Relaxed structures from a DFT study of the gas-phase silylation RhCp(CO)2 + SiH4 → Rh(SiH3)(CO)2 + CpH

They can include metastable forms and fragments. Learned potentials proposed many of the starting structures.

The products' complex (7 C, 9 H, 2 O, 1 Rh and 1 Si atoms, singlet), relaxed in ωB97X-D3(BJ):
20
pbc="F F F"
Rh 0.476 0.079 -0.685
C -0.666 0.132 1.779
H -0.668 0.446 2.843
C -0.491 1.283 0.79
H -1.268 2.021 0.581
C 0.922 1.624 0.776
H 1.369 2.577 0.489
C 1.621 0.444 1.126
H 2.704 0.32 1.157
C 0.612 -0.58 1.341
H 0.872 -1.595 1.651
C 1.531 -1.256 -1.574
O 2.094 -2.115 -2.066
C 0.132 1.104 -2.272
O -0.169 1.702 -3.194
Si -1.506 -1.196 -1.026
H -1.575 -2.406 -0.153
H -1.574 -0.46 1.594
H -2.751 -0.423 -0.734
H -1.666 -1.701 -2.424

An intermediate (7 C, 9 H, 2 O, 1 Rh and 1 Si atoms, singlet), relaxed in ωB97X-D3(BJ):
20
pbc="F F F"
Rh -0.14 0.395 -0.892
C -1.256 -0.812 2.052
H -1.834 -1.658 2.429
C -1.809 0.446 1.614
H -2.864 0.728 1.662
C -0.77 1.273 1.19
H -0.849 2.338 0.966
C 0.455 0.493 1.202
H 1.447 0.936 1.315
C 0.098 -0.791 1.816
H 0.805 -1.601 2.009
C -0.951 -1.457 -0.752
O -1.341 -2.519 -0.789
C -0.55 0.645 -2.726
O -0.737 0.833 -3.832
Si 2.028 -0.13 -1.455
H 2.211 -1.602 -1.306
H 2.354 0.213 -2.866
H 3.037 0.535 -0.592
H 0.667 1.735 -1.045
